Relaxed point defects in KSc2CuS4 (Cmcm)

Each is one defect in a periodic cell, named by the atoms that it adds and removes. Nearby atoms may have rearranged, and its site needn't be the most stable one. Unless it was free, the lattice is the bulk crystal's, which may come from another functional.

One S vacancy (Cu10K10S39Sc20, charge +2), loosely relaxed in r2SCAN:
79
Lattice="-9.4529 -6.474 0 9.4529 -6.474 0 0 0 13.2112" pbc="T T T"
S -5.668 -6.458 0.011
S -1.86 -6.451 0.016
S 1.864 -6.454 0.017
S 5.671 -6.455 0.01
S 0 -0.002 0.013
Sc 0.001 -8.214 0.436
Sc -3.776 -8.184 0.828
Sc 3.779 -8.183 0.828
Sc -1.896 -1.736 0.854
Sc 1.896 -1.734 0.853
S -1.789 -9.747 1.373
S 1.788 -9.746 1.372
S -3.803 -3.377 1.4
S -0.001 -3.381 1.395
S 3.801 -3.376 1.398
K 0.001 -11.488 3.302
Cu -2.212 -8.811 3.303
Cu 2.215 -8.808 3.3
Cu -5.667 -8.605 3.3
Cu 5.668 -8.604 3.301
S -7.562 -7.363 3.3
S 7.565 -7.363 3.301
S -3.781 -7.308 3.301
S 3.783 -7.306 3.301
K -1.838 -5.053 3.303
K 1.84 -5.052 3.302
K -5.698 -5.037 3.303
K 5.702 -5.037 3.301
Cu 0.001 -2.131 3.301
S -1.784 -9.746 5.233
S 1.791 -9.745 5.23
S -3.799 -3.375 5.203
S 0.004 -3.381 5.207
S 3.805 -3.375 5.203
Sc -1.89 -1.734 5.749
Sc 1.899 -1.732 5.75
Sc -3.773 -8.182 5.775
Sc 3.782 -8.182 5.774
Sc 0.004 -8.21 6.168
S 0.001 -12.945 6.592
S -5.668 -6.457 6.593
S -1.861 -6.453 6.587
S 1.868 -6.451 6.586
S 5.671 -6.457 6.59
Sc -1.926 -11.293 7.448
Sc 1.926 -11.291 7.447
Sc -3.78 -4.719 7.455
Sc -0.001 -4.688 7.468
Sc 3.783 -4.719 7.456
S -3.752 -9.58 7.99
S 3.755 -9.581 7.989
S -1.903 -3.07 8.001
S 1.905 -3.073 8
S 0.001 -9.636 8.11
Cu 0.002 -10.981 9.906
K -5.633 -7.94 9.907
K -1.915 -7.903 9.906
K 1.921 -7.902 9.908
K 5.636 -7.94 9.908
S -7.525 -5.64 9.907
S -3.78 -5.571 9.906
S 0.001 -5.578 9.906
S 3.783 -5.571 9.907
S 7.528 -5.64 9.908
Cu -5.677 -4.336 9.905
Cu -1.887 -4.329 9.905
Cu 1.89 -4.33 9.906
Cu 5.68 -4.335 9.906
K 0.002 -1.465 9.908
S 0.003 -9.637 11.701
S -3.749 -9.582 11.825
S 3.757 -9.583 11.824
S -1.901 -3.073 11.812
S 1.908 -3.072 11.812
Sc 0.003 -4.687 12.344
Sc -1.922 -11.293 12.368
Sc 1.927 -11.291 12.368
Sc -3.778 -4.721 12.358
Sc 3.783 -4.72 12.357

One K vacancy (Cu10K9S40Sc20, charge -1), loosely relaxed in r2SCAN:
79
Lattice="-9.4529 -6.474 0 9.4529 -6.474 0 0 0 13.2112" pbc="T T T"
S -1.882 -6.482 0
Sc -3.766 -8.215 0.85
Sc 0.004 -8.24 0.867
Sc 3.756 -8.218 0.853
Sc -1.882 -1.698 0.863
Sc 1.882 -1.7 0.861
S -1.882 -9.866 1.388
S 1.875 -9.87 1.392
S -3.779 -3.37 1.396
S 0 -3.372 1.386
S 3.773 -3.37 1.395
Cu -5.727 -8.571 3.292
Cu -1.87 -8.633 3.292
Cu 1.873 -8.628 3.291
Cu 5.726 -8.571 3.297
S -3.786 -7.364 3.299
S 3.787 -7.362 3.3
S -7.617 -7.304 3.292
S -0.002 -7.345 3.297
S 7.617 -7.304 3.297
K -5.719 -5.023 3.298
K -1.896 -5.025 3.3
K 1.898 -5.023 3.3
K 5.716 -5.023 3.301
Cu 0 -2.135 3.296
S -1.876 -9.865 5.195
S 1.88 -9.861 5.198
S -3.774 -3.365 5.199
S 0 -3.377 5.204
S 3.776 -3.362 5.201
Sc -3.753 -8.221 5.744
Sc 0.001 -8.236 5.728
Sc 3.763 -8.219 5.744
Sc -1.873 -1.696 5.732
Sc 1.876 -1.693 5.73
S -5.658 -6.481 6.598
S -1.893 -6.471 6.598
S 1.891 -6.473 6.598
S 5.662 -6.478 6.597
S -0.002 -0.017 6.675
Sc -1.892 -11.227 7.426
Sc 1.887 -11.229 7.425
Sc -3.781 -4.745 7.441
Sc -0.004 -4.748 7.445
Sc 3.777 -4.747 7.44
S -3.785 -9.57 7.992
S 0 -9.571 7.991
S 3.781 -9.57 7.992
S -1.893 -3.103 7.987
S 1.892 -3.104 7.986
Cu 0 -10.813 9.9
K -5.68 -7.933 9.905
K -1.898 -7.929 9.907
K 1.897 -7.93 9.905
K 5.681 -7.932 9.905
S -7.564 -5.586 9.903
S -3.787 -5.596 9.904
S 0 -5.598 9.904
S 3.786 -5.596 9.905
S 7.563 -5.586 9.901
Cu -5.672 -4.341 9.902
Cu -1.892 -4.343 9.901
Cu 1.892 -4.344 9.9
Cu 5.672 -4.341 9.901
K 0 -1.456 9.905
S -3.779 -9.578 11.818
S 0.002 -9.568 11.813
S 3.785 -9.579 11.818
S -1.891 -3.105 11.818
S 1.893 -3.108 11.818
Sc -1.88 -11.232 12.376
Sc 1.88 -11.228 12.378
Sc -3.771 -4.754 12.369
Sc -0.002 -4.747 12.361
Sc 3.776 -4.747 12.366
S 0.004 -0.031 13.138
S -5.671 -6.468 13.206
S 1.887 -6.469 13.204
S 5.663 -6.47 13.207

One Sc vacancy (Cu10K10S40Sc19, charge -3), relaxed in r2SCAN:
79
Lattice="-9.4529 -6.474 0 9.4529 -6.474 0 0 0 13.2112" pbc="T T T"
S 0 -0.005 0.008
Sc -3.666 -8.225 0.823
Sc 3.663 -8.225 0.823
Sc -1.924 -1.697 0.798
Sc 1.923 -1.7 0.798
S -2 -9.92 1.425
S 1.991 -9.916 1.422
S -3.778 -3.34 1.384
S -0.003 -3.343 1.377
S 3.775 -3.342 1.385
K 0 -11.446 3.195
K -1.867 -5.047 3.216
K 1.865 -5.048 3.217
Cu -5.673 -8.597 3.306
Cu -1.858 -8.615 3.273
Cu 1.855 -8.615 3.273
Cu 5.673 -8.598 3.306
S -3.765 -7.367 3.322
S 3.766 -7.369 3.32
S -7.564 -7.345 3.309
S 7.565 -7.345 3.309
K -5.641 -5.029 3.293
K 5.638 -5.032 3.297
Cu 0 -2.128 3.304
S -0.002 -7.351 3.465
S -1.904 -9.886 5.217
S 1.905 -9.887 5.217
S -3.768 -3.391 5.204
S 0.001 -3.389 5.201
S 3.768 -3.391 5.204
Sc -3.759 -8.219 5.736
Sc 0.004 -8.21 5.709
Sc 3.762 -8.22 5.736
Sc -1.89 -1.725 5.74
Sc 1.895 -1.724 5.74
S -5.67 -6.484 6.602
S -1.909 -6.479 6.648
S 1.907 -6.477 6.649
S 5.669 -6.485 6.6
S 0 -0.019 6.608
Sc -1.879 -11.218 7.49
Sc 1.872 -11.216 7.49
Sc -3.789 -4.76 7.456
Sc -0.005 -4.764 7.45
Sc 3.783 -4.759 7.455
S -3.786 -9.564 7.995
S -0.002 -9.577 8.022
S 3.783 -9.563 7.995
S -1.889 -3.094 7.984
S 1.885 -3.095 7.983
Cu 0 -10.815 9.95
K -5.67 -7.932 9.921
K 5.67 -7.932 9.923
S -7.557 -5.609 9.892
S -3.781 -5.589 9.885
S 0 -5.586 9.9
S 3.781 -5.59 9.885
S 7.556 -5.608 9.892
Cu -5.678 -4.348 9.895
Cu -1.892 -4.337 9.889
Cu 1.893 -4.338 9.89
Cu 5.677 -4.348 9.896
K 0 -1.454 9.913
K -1.87 -7.933 9.977
K 1.868 -7.934 9.979
S 0.001 -9.608 11.843
S 3.78 -9.55 11.789
S -3.777 -9.549 11.79
S -1.868 -3.098 11.804
S 1.872 -3.096 11.803
Sc -1.864 -11.133 12.45
Sc 1.865 -11.135 12.449
Sc 0.002 -4.845 12.437
Sc -3.776 -4.747 12.389
Sc 3.777 -4.746 12.388
S -5.679 -6.486 13.189
S 5.677 -6.485 13.188
S -2.012 -6.364 13.17
S 2.015 -6.361 13.172

One Sc vacancy (Cu10K10S40Sc19, charge -2, atomic moments summing to 0.8 μB), loosely relaxed in r2SCAN:
79
Lattice="-9.4529 -6.474 0 9.4529 -6.474 0 0 0 13.2112" pbc="T T T"
S -0.003 -0.018 0.019
Sc -3.675 -8.188 0.785
Sc 3.666 -8.2 0.805
Sc -1.919 -1.704 0.804
Sc 1.915 -1.709 0.798
S -1.976 -9.893 1.405
S 1.967 -9.894 1.418
S -3.794 -3.33 1.383
S -0.004 -3.346 1.377
S 3.794 -3.334 1.374
K 0.002 -11.466 3.201
Cu -1.811 -8.615 3.235
K -1.867 -5.032 3.208
K 1.87 -5.024 3.207
Cu -5.657 -8.591 3.293
Cu 1.859 -8.611 3.273
Cu 5.661 -8.594 3.312
S -3.731 -7.377 3.318
S 3.748 -7.359 3.331
S -7.555 -7.349 3.307
S 7.556 -7.346 3.311
K -5.63 -5.036 3.28
K 5.638 -5.029 3.283
Cu -0.001 -2.126 3.305
S 0.012 -7.357 3.489
S -1.892 -9.874 5.206
S 1.898 -9.883 5.218
S -3.771 -3.393 5.206
S -0.001 -3.393 5.2
S 3.772 -3.384 5.2
Sc -1.89 -1.732 5.744
Sc 1.886 -1.73 5.739
Sc -3.771 -8.219 5.755
Sc -0.008 -8.207 5.786
Sc 3.767 -8.225 5.761
S -5.667 -6.488 6.598
S -1.908 -6.48 6.647
S 5.669 -6.486 6.595
S -0.001 -0.019 6.605
S 1.909 -6.486 6.651
Sc -1.878 -11.235 7.473
Sc 1.883 -11.228 7.478
Sc -3.784 -4.751 7.462
Sc 0 -4.757 7.459
Sc 3.784 -4.757 7.454
S -3.772 -9.568 7.99
S -0.001 -9.593 8.033
S 3.777 -9.566 8.003
S -1.888 -3.094 7.986
S 1.89 -3.094 7.98
K -5.67 -7.933 9.913
K 5.663 -7.936 9.927
S -7.561 -5.606 9.899
S -3.785 -5.587 9.885
S 0 -5.583 9.902
S 3.781 -5.589 9.879
S 7.551 -5.617 9.883
Cu -5.685 -4.355 9.909
Cu 5.679 -4.35 9.889
Cu -1.895 -4.336 9.898
Cu 1.893 -4.335 9.889
K 0 -1.457 9.909
Cu -0.013 -10.836 9.959
K -1.865 -7.927 9.979
K 1.858 -7.931 9.991
S -3.77 -9.56 11.787
S -0.012 -9.619 11.842
S 3.766 -9.56 11.801
S -1.869 -3.089 11.807
S 1.87 -3.09 11.801
Sc -1.866 -11.168 12.428
Sc 0.001 -4.835 12.429
Sc 3.759 -4.752 12.382
Sc -3.763 -4.744 12.391
Sc 1.853 -11.156 12.454
S -5.697 -6.47 13.196
S 5.688 -6.474 13.193
S -2.003 -6.367 13.175
S 1.995 -6.367 13.18

One interstitial S atom (Cu10K10S41Sc20, charge -2), loosely relaxed in r2SCAN:
81
Lattice="-9.4529 -6.474 0 9.4529 -6.474 0 0 0 13.2112" pbc="T T T"
S -9.396 -6.435 0.017
S -1.946 -6.435 0.012
Sc -0.036 -8.225 0.771
Sc -3.764 -8.101 0.841
Sc 3.774 -8.131 0.841
Sc -1.861 -1.745 0.765
Sc 1.866 -1.632 0.841
S 3.782 -5.812 1.34
S -1.965 -9.861 1.394
S 1.871 -9.839 1.391
S -3.77 -3.36 1.387
S 0.061 -3.386 1.393
S 3.778 -3.007 1.374
K -0.047 -11.471 3.265
Cu 1.818 -8.671 3.343
Cu 5.74 -8.668 3.341
Cu -1.901 -8.6 3.293
S -0.001 -7.36 3.295
S 7.561 -7.359 3.295
K -5.674 -4.968 3.296
K -1.851 -4.996 3.263
Cu 0.006 -2.127 3.294
Cu -5.674 -8.49 3.382
S -7.598 -7.282 3.353
S -3.751 -7.28 3.355
K 1.915 -5.043 3.477
K 5.642 -5.045 3.482
S 3.778 -7.591 3.579
S -1.893 -9.823 5.216
S 0.001 -3.352 5.216
S 3.778 -3.327 5.237
S 1.845 -9.922 5.265
S -3.737 -3.45 5.263
Sc 0.012 -8.202 5.749
Sc -1.901 -1.73 5.747
Sc -3.776 -8.161 5.762
Sc 1.885 -1.687 5.762
Sc 3.786 -8.273 5.862
S -5.673 -6.464 6.642
S -1.882 -6.472 6.622
S 1.887 -6.473 6.631
S 5.673 -6.474 6.631
S 9.434 -6.472 6.619
Sc -1.901 -11.206 7.452
Sc 1.861 -11.235 7.477
Sc -3.764 -4.756 7.478
Sc -0.001 -4.734 7.453
Sc 3.775 -4.734 7.488
S -0.011 -9.554 7.999
S -3.784 -9.549 7.997
S -1.885 -3.077 8
S 1.885 -3.072 7.997
S 3.775 -9.62 8.055
S -0.007 -5.586 9.833
S 7.567 -5.588 9.829
Cu 0.01 -10.835 9.872
K -5.673 -7.948 9.95
K -1.883 -7.936 9.936
K 1.874 -7.93 9.878
K 5.683 -7.933 9.878
S -7.567 -5.618 9.919
S -3.782 -5.618 9.918
S 3.779 -5.587 9.895
Cu -1.905 -4.361 9.873
Cu 1.885 -4.333 9.891
Cu 5.675 -4.334 9.89
K -0.012 -1.462 9.938
Cu -5.673 -4.373 9.951
S -3.764 -9.587 11.822
S -0.026 -9.622 11.785
S 3.779 -9.539 11.807
S -1.867 -3.15 11.787
S 1.874 -3.11 11.822
Sc -1.892 -11.289 12.343
Sc 0.004 -4.813 12.345
Sc 1.894 -11.187 12.378
Sc -3.794 -4.719 12.379
Sc 3.78 -4.733 12.444
S 1.538 -6.719 12.771
S 6.015 -6.715 12.762
S -5.679 -6.37 13.191

One interstitial K atom (Cu10K11S40Sc20, charge +1), loosely relaxed in r2SCAN:
81
Lattice="-9.4529 -6.474 0 9.4529 -6.474 0 0 0 13.2112" pbc="T T T"
Sc -0.006 -8.251 0.745
Sc 3.781 -8.246 0.743
Sc -3.745 -8.134 0.805
Sc -1.929 -1.659 0.805
Sc 1.886 -1.655 0.803
S -0.068 -3.287 1.301
S 3.841 -3.287 1.304
S 1.888 -9.859 1.355
S -1.892 -9.831 1.356
S -3.788 -3.354 1.355
K 1.884 -5.275 1.951
K -0.004 -11.48 3.272
Cu -5.676 -8.617 3.262
Cu -1.875 -8.575 3.262
Cu 1.89 -8.59 3.26
Cu 5.654 -8.574 3.261
S -7.564 -7.349 3.264
S -3.775 -7.334 3.264
S 0.017 -7.32 3.261
S 3.763 -7.319 3.259
S 7.556 -7.336 3.263
K -5.67 -5.005 3.27
K -1.899 -4.984 3.27
K 5.679 -4.984 3.272
Cu 0.004 -2.146 3.261
K 1.897 -5.26 4.564
S -1.887 -9.817 5.176
S 1.892 -9.85 5.172
S -3.782 -3.344 5.174
S -0.061 -3.276 5.228
S 3.847 -3.272 5.231
Sc -3.739 -8.123 5.728
Sc -1.927 -1.651 5.727
Sc 1.893 -1.637 5.733
Sc 0.004 -8.238 5.779
Sc 3.783 -8.24 5.778
S -0.004 -12.908 6.57
S -5.667 -6.433 6.571
S -1.866 -6.432 6.562
S 5.645 -6.433 6.562
S 1.891 -6.661 6.953
Sc -1.892 -11.204 7.422
Sc 1.888 -11.209 7.419
Sc -3.783 -4.728 7.422
Sc -0.06 -4.709 7.493
Sc 3.837 -4.708 7.498
S 1.889 -3.101 7.945
S -0.01 -9.576 7.979
S 3.789 -9.575 7.979
S -3.754 -9.53 7.977
S -1.919 -3.054 7.976
Cu -0.005 -10.834 9.867
K -5.678 -7.921 9.879
K -1.874 -7.914 9.879
K 1.891 -7.946 9.868
K 5.654 -7.914 9.88
S -7.563 -5.592 9.868
S -3.774 -5.594 9.868
S -0.013 -5.571 9.863
S 3.793 -5.572 9.866
S 7.554 -5.594 9.869
Cu -5.667 -4.359 9.866
Cu -1.903 -4.31 9.866
Cu 1.89 -4.313 9.863
Cu 5.684 -4.311 9.866
K 0.006 -1.447 9.878
S -0.007 -9.589 11.762
S 3.792 -9.588 11.762
S -3.754 -9.544 11.767
S -1.917 -3.07 11.767
S 1.893 -3.116 11.795
Sc -0.056 -4.725 12.236
Sc 3.837 -4.727 12.241
Sc -1.89 -11.213 12.318
Sc 1.891 -11.217 12.321
Sc -3.782 -4.742 12.318
S 1.886 -6.676 12.773
S -0.002 -12.916 13.168
S -5.672 -6.446 13.168
S -1.866 -6.442 13.172
S 5.651 -6.444 13.173

One interstitial Cu atom (Cu11K10S40Sc20, charge +1), relaxed in r2SCAN:
81
Lattice="-9.4529 -6.474 0 9.4529 -6.474 0 0 0 13.2112" pbc="T T T"
Cu 1.889 -4.422 0.74
Sc -3.79 -8.196 0.84
Sc -1.882 -1.724 0.841
Sc -0.023 -8.236 0.854
Sc 3.801 -8.234 0.854
Sc 1.888 -1.601 0.886
S -1.918 -9.865 1.385
S 1.888 -9.86 1.384
S -3.759 -3.388 1.385
S 0.004 -3.408 1.433
S 3.772 -3.405 1.433
K -0.005 -11.49 3.311
Cu -5.676 -8.6 3.315
Cu -1.89 -8.61 3.283
Cu 1.89 -8.609 3.284
Cu 5.671 -8.608 3.283
S -3.782 -7.359 3.281
S -0.002 -7.358 3.281
S 3.783 -7.358 3.281
S 7.563 -7.358 3.279
S -7.563 -7.341 3.313
K -5.668 -5.013 3.309
K -1.894 -5.022 3.337
K 5.673 -5.021 3.336
Cu 0.003 -2.128 3.314
K 1.891 -5.089 3.659
S -1.889 -9.832 5.207
S 1.89 -9.843 5.202
S -3.78 -3.357 5.206
S -0.013 -3.334 5.234
S 3.794 -3.333 5.234
Sc -3.765 -8.169 5.762
Sc 0.005 -8.204 5.757
Sc 3.78 -8.206 5.757
Sc -1.904 -1.694 5.761
Sc 1.891 -1.686 5.796
S -0.002 -12.931 6.607
S -5.671 -6.456 6.608
S -1.89 -6.456 6.584
S 1.892 -6.473 6.609
S 5.668 -6.456 6.585
Sc -1.885 -11.208 7.444
Sc 1.886 -11.209 7.448
Sc -3.791 -4.732 7.444
Sc -0.006 -4.731 7.421
Sc 3.781 -4.729 7.422
S -3.783 -9.561 7.985
S -0.001 -9.562 7.992
S 3.778 -9.564 7.992
S -1.891 -3.085 7.984
S 1.888 -3.089 8.008
Cu -0.001 -10.813 9.901
K -5.682 -7.93 9.921
K -1.898 -7.928 9.878
K 1.891 -7.93 9.868
K 5.678 -7.928 9.881
S -7.563 -5.588 9.909
S -3.783 -5.59 9.9
S -0.009 -5.606 9.858
S 3.789 -5.606 9.858
S 7.564 -5.589 9.899
Cu -5.671 -4.34 9.901
Cu -1.893 -4.328 9.875
Cu 1.89 -4.349 9.908
Cu 5.674 -4.329 9.875
K 0.011 -1.453 9.922
S -3.759 -9.566 11.797
S 0.003 -9.557 11.804
S 3.781 -9.561 11.805
S -1.91 -3.09 11.798
S 1.892 -3.166 11.857
Sc -0.149 -4.817 12.23
Sc 3.929 -4.816 12.23
Sc -1.866 -11.22 12.343
Sc 1.889 -11.192 12.34
Sc -3.802 -4.746 12.345
S -9.444 -6.469 13.207
S -5.685 -6.469 13.205
S -1.916 -6.495 13.195
S 1.888 -6.515 13.16
S 5.701 -6.496 13.199

One interstitial Sc atom (Cu10K10S40Sc21, charge +3), relaxed in r2SCAN:
81
Lattice="-9.4529 -6.474 0 9.4529 -6.474 0 0 0 13.2112" pbc="T T T"
Sc -3.719 -8.438 0.72
Sc 1.825 -1.965 0.72
Sc 3.779 -8.356 0.849
Sc -0.039 -8.247 0.822
Sc -1.849 -1.763 0.822
S -1.881 -9.95 1.412
S -0.016 -3.474 1.412
S 3.778 -3.479 1.383
S 2.032 -10.224 1.489
S -3.937 -3.753 1.496
Sc -5.676 -5.696 1.791
S -7.475 -7.169 3.014
S -3.87 -7.169 3.008
Cu 1.89 -8.735 3.25
Cu -5.672 -8.521 3.233
Cu -1.99 -8.543 3.22
S 3.781 -7.476 3.247
S 0.011 -7.44 3.225
S 7.55 -7.436 3.228
Cu 0.095 -2.069 3.222
Cu 5.673 -8.733 3.251
K 1.918 -5.083 3.348
K 5.641 -5.082 3.347
K -0.091 -11.493 3.449
K -1.801 -5.02 3.446
K -5.669 -5.049 4.412
S -1.971 -9.73 5.177
S 0.081 -3.255 5.178
S 3.781 -3.257 5.162
S 1.804 -9.722 5.301
S -3.69 -3.247 5.304
Sc -0.064 -8.116 5.763
Sc 3.783 -8.113 5.783
Sc -1.821 -1.639 5.764
Sc -3.809 -8.192 5.93
Sc 1.919 -1.717 5.924
S 0.028 -12.862 6.539
S -1.916 -6.391 6.537
S 1.885 -6.398 6.525
S 5.676 -6.399 6.524
S -5.673 -6.535 6.853
Sc -1.902 -11.184 7.423
Sc 3.779 -4.751 7.412
Sc 0.007 -4.71 7.425
Sc 1.838 -11.133 7.506
Sc -3.732 -4.661 7.508
S -3.792 -9.565 8.021
S -0.055 -9.511 8.011
S 3.781 -9.534 8.001
S 1.9 -3.091 8.019
S -1.837 -3.039 8.012
S -0.018 -5.622 9.847
S 3.781 -5.649 9.835
S 7.58 -5.622 9.845
Cu -0.005 -10.807 9.877
K -5.673 -7.964 9.888
S -7.574 -5.602 9.87
S -3.769 -5.603 9.873
Cu 1.89 -4.427 9.858
Cu 5.672 -4.427 9.859
Cu -5.671 -4.345 9.874
Cu -1.886 -4.333 9.88
K -1.907 -7.956 9.97
K 1.88 -7.954 9.955
K 5.683 -7.955 9.953
K 0.016 -1.482 9.971
S -3.795 -9.712 11.77
S 3.783 -9.66 11.821
S -0.024 -9.649 11.844
S -1.867 -3.175 11.846
S 1.906 -3.238 11.771
Sc 1.812 -11.259 12.243
Sc -3.702 -4.787 12.247
Sc -1.908 -11.353 12.324
Sc 0.015 -4.882 12.327
Sc 3.78 -4.892 12.353
S -5.673 -6.698 12.865
S -1.856 -6.609 13.113
S -0.035 -0.134 13.11
S 1.894 -6.633 13.186
S 5.668 -6.633 13.184

S in place of one K atom (Cu10K9S41Sc20, charge +1), relaxed in r2SCAN:
80
Lattice="-9.4529 -6.474 0 9.4529 -6.474 0 0 0 13.2112" pbc="T T T"
S -1.887 -6.451 0.003
S 1.893 -6.453 0.005
Sc -1.887 -1.692 0.659
Sc 1.894 -1.692 0.656
Sc -3.751 -8.194 0.829
Sc 3.759 -8.194 0.829
Sc 0.004 -8.234 0.867
S -1.887 -9.856 1.394
S 1.891 -9.857 1.398
S -3.74 -3.329 1.377
S 0.001 -3.28 1.376
S 3.741 -3.324 1.38
S 0.005 -12.651 3.301
Cu -5.479 -8.686 3.299
Cu 5.489 -8.691 3.298
Cu -1.857 -8.626 3.297
Cu 1.877 -8.619 3.298
S -7.529 -7.319 3.299
S -3.757 -7.315 3.3
S 0.005 -7.341 3.299
S 3.772 -7.313 3.301
S 7.537 -7.32 3.301
K -5.683 -4.991 3.297
K -1.861 -4.985 3.297
K 1.867 -4.988 3.295
K 5.691 -4.989 3.294
Cu 0.004 -2.011 3.301
S -1.88 -9.863 5.197
S 1.895 -9.859 5.199
S -3.734 -3.327 5.22
S 0.006 -3.288 5.219
S 3.744 -3.33 5.218
Sc 0.006 -8.235 5.728
Sc -3.745 -8.204 5.764
Sc 3.76 -8.198 5.77
Sc -1.88 -1.697 5.941
Sc 1.894 -1.695 5.943
S -5.662 -6.454 6.603
S -1.891 -6.457 6.597
S 1.897 -6.456 6.598
S 5.68 -6.454 6.606
S 0.004 -0.054 6.797
Sc -1.879 -11.181 7.449
Sc 0.002 -4.791 7.439
Sc 1.885 -11.187 7.45
Sc -3.793 -4.754 7.453
Sc 3.801 -4.756 7.451
S -3.792 -9.551 7.995
S 3.798 -9.554 7.996
S 0.005 -9.537 7.995
S -1.88 -3.113 8.025
S 1.891 -3.115 8.024
Cu 0.005 -10.788 9.901
K -5.688 -7.901 9.904
K -1.897 -7.924 9.904
K 1.908 -7.922 9.902
K 5.693 -7.902 9.903
S -3.782 -5.588 9.906
S 0.004 -5.604 9.907
S 3.789 -5.589 9.906
S -7.552 -5.549 9.906
S 7.561 -5.55 9.903
Cu -1.883 -4.366 9.905
Cu 1.889 -4.366 9.905
Cu -5.657 -4.321 9.905
Cu 5.664 -4.323 9.901
K 0.009 -1.404 9.903
S -3.792 -9.553 11.81
S 0.007 -9.533 11.807
S 3.8 -9.548 11.811
S -1.88 -3.11 11.783
S 1.891 -3.11 11.783
Sc -1.873 -11.178 12.356
Sc 1.884 -11.176 12.356
Sc -3.793 -4.751 12.357
Sc 0.006 -4.785 12.372
Sc 3.798 -4.753 12.359
S 0.003 -0.053 13.016
S -5.673 -6.441 13.205
S 5.679 -6.443 13.205

S in place of one K atom (Cu10K9S41Sc20, charge -1), loosely relaxed in r2SCAN:
80
Lattice="-9.4529 -6.474 0 9.4529 -6.474 0 0 0 13.2112" pbc="T T T"
S -5.672 -6.415 0.007
S -1.891 -6.415 0.011
S 1.879 -6.427 0.023
Sc -0.003 -8.181 0.842
Sc 3.75 -8.197 0.827
Sc -3.787 -8.139 0.834
Sc -1.858 -1.568 0.867
Sc 1.875 -1.647 0.869
S -1.913 -9.734 1.335
S 1.861 -9.85 1.37
S -3.777 -3.338 1.362
S -0.005 -3.293 1.408
S 3.776 -3.322 1.397
S 8.4 -6.197 2.316
Cu 5.452 -8.681 3.273
Cu -5.677 -8.594 3.337
Cu -1.882 -8.613 3.297
Cu 1.822 -8.642 3.284
S -3.781 -7.335 3.317
S -0.015 -7.321 3.302
S 3.714 -7.327 3.307
K -5.745 -5.035 3.282
K -1.906 -4.989 3.294
K 1.887 -4.998 3.278
K 5.732 -5.039 3.26
S -7.585 -7.363 3.363
Cu 0.089 -2.269 3.427
S 7.48 -7.575 3.541
S -1.872 -9.875 5.181
S 1.9 -9.849 5.198
S 3.809 -3.404 5.221
S -3.724 -3.331 5.226
S 0.02 -3.435 5.325
Sc -3.74 -8.221 5.747
Sc -0.001 -8.23 5.715
Sc 3.788 -8.199 5.754
Sc 1.919 -1.743 5.767
Sc -1.818 -1.733 6.027
S -5.65 -6.471 6.605
S -1.884 -6.476 6.627
S 1.913 -6.489 6.634
S 5.689 -6.469 6.667
S 0.01 -0.029 6.691
Sc -1.893 -11.187 7.437
Sc 1.906 -11.199 7.423
Sc -3.789 -4.782 7.448
Sc 0.045 -4.8 7.502
Sc 3.793 -4.745 7.474
S 3.813 -9.559 7.978
S -3.781 -9.549 8.003
S 0.009 -9.545 7.967
S 1.912 -3.102 8.031
S -1.882 -3.145 8.081
Cu 0.009 -10.788 9.867
K -5.686 -7.905 9.926
K -1.891 -7.922 9.896
K 1.913 -7.921 9.872
K 5.698 -7.897 9.924
S -3.778 -5.592 9.909
S 3.78 -5.581 9.922
S 7.568 -5.555 9.89
S -7.54 -5.546 9.854
Cu -5.645 -4.317 9.886
Cu 1.888 -4.327 9.948
Cu 5.666 -4.328 9.906
K 0.029 -1.421 9.896
S 0.013 -5.607 9.96
Cu -1.876 -4.361 9.981
S -3.783 -9.543 11.808
S 0.01 -9.527 11.777
S 3.793 -9.533 11.789
S -1.879 -3.063 11.837
S 1.897 -3.076 11.843
Sc 1.883 -11.188 12.331
Sc -1.86 -11.182 12.364
Sc -3.778 -4.71 12.372
Sc -0.002 -4.71 12.4
Sc 3.787 -4.721 12.381
S -9.355 -6.504 12.792
S 5.638 -6.453 13.164
